Relaxed surfaces of Y3ZrN4 (Cmmm)

Miller indices refer to the conventional cell with roughly a = 6.8 Å, b = 9.6 Å, c = 3.4 Å. A slab's termination, or an adsorbate's site, needn't be the most stable one. Unless it was free, the lattice is the bulk crystal's, which may come from another functional.

A (201) slab with O added as an adsorbate (16 N, 1 O, 12 Y and 4 Zr atoms), relaxed in RPBE with the first 16 atoms held:
33
Lattice="6.8465 0 0 0.0046 6.8465 0 0 0 22.6966" pbc="T T F"
Y 1.713 1.712 6.531
Y 5.13 1.711 6.485
N 6.774 3.49 6.485
Y 1.714 5.129 6.485
N 3.494 6.771 6.485
N 6.778 6.773 6.509
N 3.468 3.466 6.592
Zr 5.142 5.139 6.68
N 5.078 1.769 8.845
N 1.772 5.077 8.845
N 5.103 5.1 8.792
Y 0.018 0.018 8.905
Y 3.414 0.012 8.901
N 1.761 1.76 8.887
Y 0.015 3.414 8.901
Zr 3.404 3.402 8.872
N 3.362 3.373 11.204
N 3.428 0.047 11.337
N 0.097 3.361 11.278
Y 1.736 5.116 11.337
N -0.001 0.032 11.375
Zr 1.723 1.798 11.371
Y 5.129 1.762 11.397
Y 5.134 5.088 11.393
N 1.637 1.566 13.42
Zr 0.023 6.84 13.531
N 1.602 5.375 13.587
N 5.223 5.245 13.714
Y 3.442 0.024 13.75
N 5.218 1.652 13.766
Y 0.19 3.43 14.141
Y 3.368 3.429 14.108
O 1.866 3.35 15.496

A (201) slab with O added as an adsorbate (16 N, 1 O, 12 Y and 4 Zr atoms), relaxed in RPBE with the first 16 atoms held:
33
Lattice="6.8465 0 0 0.0046 6.8465 0 0 0 22.6966" pbc="T T F"
Y 1.713 1.712 6.531
Y 5.13 1.711 6.485
N 6.774 3.49 6.485
Y 1.714 5.129 6.485
N 3.494 6.771 6.485
N 6.778 6.773 6.509
N 3.468 3.466 6.592
Zr 5.142 5.139 6.68
N 5.078 1.769 8.845
N 1.772 5.077 8.845
N 5.103 5.1 8.792
Y 0.018 0.018 8.905
Y 3.414 0.012 8.901
N 1.761 1.76 8.887
Y 0.015 3.414 8.901
Zr 3.404 3.402 8.872
N 3.399 3.439 11.217
N 3.385 0.021 11.347
Y 5.146 1.716 11.336
N 0.076 3.325 11.305
N 0.062 0.051 11.359
Zr 1.671 1.722 11.371
Y 1.706 5.127 11.368
Y 5.173 5.129 11.372
N 1.858 1.809 13.415
N 4.979 1.824 13.576
Y 3.439 3.484 13.679
N 5.207 5.229 13.724
Y 3.435 0.08 13.762
N 1.655 5.226 13.764
Zr 0.033 6.715 13.858
Y 0.003 3.099 14.063
O 0.108 1.105 15.33

A (201) slab with O added as an adsorbate (16 N, 1 O, 12 Y and 4 Zr atoms), relaxed in RPBE with the first 16 atoms held:
33
Lattice="6.8465 0 0 0.0046 6.8465 0 0 0 22.6966" pbc="T T F"
Y 1.713 1.712 6.531
Y 5.13 1.711 6.485
N 6.774 3.49 6.485
Y 1.714 5.129 6.485
N 3.494 6.771 6.485
N 6.778 6.773 6.509
N 3.468 3.466 6.592
Zr 5.142 5.139 6.68
N 5.078 1.769 8.845
N 1.772 5.077 8.845
N 5.103 5.1 8.792
Y 0.018 0.018 8.905
Y 3.414 0.012 8.901
N 1.761 1.76 8.887
Y 0.015 3.414 8.901
Zr 3.404 3.402 8.872
N 0.082 0.082 11.235
N 3.402 3.4 11.253
N 3.363 0.048 11.373
Zr 1.674 1.674 11.403
Y 5.146 1.702 11.367
N 0.05 3.363 11.373
Y 1.705 5.145 11.368
Y 5.158 5.155 11.367
N 1.738 1.738 13.509
N 5.118 1.707 13.696
Y 3.437 3.436 13.72
N 1.709 5.119 13.698
N 5.17 5.168 13.683
Y 3.395 0.011 13.821
Y 0.013 3.395 13.822
Zr 6.823 6.819 14.042
O 0.198 0.205 15.817

A (201) slab (16 N, 12 Y and 4 Zr atoms), relaxed in RPBE with the first 16 atoms held:
32
Lattice="6.8465 0 0 0.0046 6.8465 0 0 0 22.6966" pbc="T T F"
Y 1.713 1.712 6.531
Y 5.13 1.711 6.485
N 6.774 3.49 6.485
Y 1.714 5.129 6.485
N 3.494 6.771 6.485
N 6.778 6.773 6.509
N 3.468 3.466 6.592
Zr 5.142 5.139 6.68
N 5.078 1.769 8.845
N 1.772 5.077 8.845
N 5.103 5.1 8.792
Y 0.018 0.018 8.905
Y 3.414 0.012 8.901
N 1.761 1.76 8.887
Y 0.015 3.414 8.901
Zr 3.404 3.402 8.872
N 3.374 0.065 11.35
Zr 1.742 1.741 11.321
Y 5.132 1.727 11.294
N 0.067 3.374 11.35
N 3.385 3.382 11.306
Y 1.731 5.132 11.293
Y 5.128 5.124 11.289
N 0.042 0.042 11.399
Zr 0.006 0.007 13.514
N 1.677 1.676 13.601
Y 3.433 0.015 13.709
N 5.221 1.653 13.709
Y 0.016 3.432 13.708
Y 3.432 3.433 13.661
N 1.659 5.217 13.709
N 5.217 5.214 13.687
